Relaxed crystal structures

Ba2NbN3 (C2/c), relaxed in r2SCAN+rVV10:
{"group": "C2/c", "cell": {"a": 6.134, "b": 11.758, "c": 13.22, "beta": 91.7}, "sites": [["Ba", "8f", 0.2568, 0.1144, 0.0761], ["Ba", "8f", 0.2568, 0.8009, 0.1441], ["Nb", "8f", 0.2377, -0.001, 0.3338], ["N", "8f", 0.2772, 0.0896, 0.4517], ["N", "8f", 0.1839, 0.8436, 0.3699], ["N", "4e", 0, 0.0713, 0.25], ["N", "4e", 0, 0.5076, 0.25]]}

Na2NbO2N (Cmc21), relaxed in r2SCAN+rVV10:
{"group": "Cmc2_1", "cell": {"a": 11.251, "b": 6.668, "c": 4.521}, "sites": [["Na", "8b", 0.1747, 0.35, 0.065], ["Nb", "4a", 0, 0.1626, 0.6034], ["O", "8b", 0.1415, 0.3061, 0.5566], ["N", "4a", 0, 0.1298, 1.0365]]}

K2NbO2N (Cmc21), relaxed in r2SCAN+rVV10:
{"group": "Cmc2_1", "cell": {"a": 11.9, "b": 7.083, "c": 5.642}, "sites": [["K", "8b", 0.165, 0.3415, 0.065], ["Nb", "4a", 0, 0.1481, 0.5957], ["O", "8b", 0.1282, 0.291, 0.5377], ["N", "4a", 0, 0.0914, 0.9285]]}

Cs2NbO2N (Pnma), relaxed in r2SCAN+rVV10:
{"group": "Pnma", "cell": {"a": 7.296, "b": 6.292, "c": 12.531}, "sites": [["Cs", "4c", 0.1576, 0.25, 0.3716], ["Cs", "4c", 0.2176, 0.25, 0.6798], ["Nb", "4c", 0.152, 0.25, 0.015], ["O", "4c", 0.2601, 0.25, 0.1482], ["O", "4c", 0.3365, 0.25, 0.9127], ["N", "4a", 0, 0, 0]]}

NaNbN2 (I-42d), relaxed in r2SCAN+rVV10:
{"group": "I-42d", "cell": {"a": 5.314, "c": 8.726}, "sites": [["Na", "4b", 0, 0, 0.5], ["Nb", "4a", 0, 0, 0], ["N", "8d", 0.1682, 0.25, 0.125]]}

NaNbN2 (Pna21), relaxed in r2SCAN+rVV10:
{"group": "Pna2_1", "cell": {"a": 5.934, "b": 7.491, "c": 5.505}, "sites": [["Na", "4a", 0.4292, 0.1206, 0.489], ["Nb", "4a", 0.0674, 0.1261, 0.0066], ["N", "4a", 0.044, 0.0886, 0.3518], ["N", "4a", 0.3837, 0.1663, 0.9311]]}

NaNbN2 (Pnma), relaxed in r2SCAN+rVV10:
{"group": "Pnma", "cell": {"a": 6.107, "b": 4.323, "c": 8.124}, "sites": [["Na", "4c", 0.0438, 0.25, 0.107], ["Nb", "4c", 0.0593, 0.25, 0.6294], ["N", "4c", 0.3761, 0.25, 0.6746], ["N", "4c", 0.4457, 0.25, 0.0991]]}

Na2NbVN4 (Pc), relaxed in r2SCAN:
{"group": "Pn", "cell": {"a": 5.46, "b": 5.752, "c": 7.368, "beta": 89.91}, "sites": [["Na", "2a", 0.489, 0.1894, 0.121], ["Na", "2a", 0.9872, 0.3271, 0.8777], ["Nb", "2a", 0.0048, 0.8139, 0.1257], ["V", "2a", 0.5067, 0.6874, 0.8742], ["N", "2a", 0.3499, 0.7885, 0.0749], ["N", "2a", 0.829, 0.7136, 0.9129], ["N", "2a", 0.933, 0.138, 0.1777], ["N", "2a", 0.4365, 0.3847, 0.8326]]}
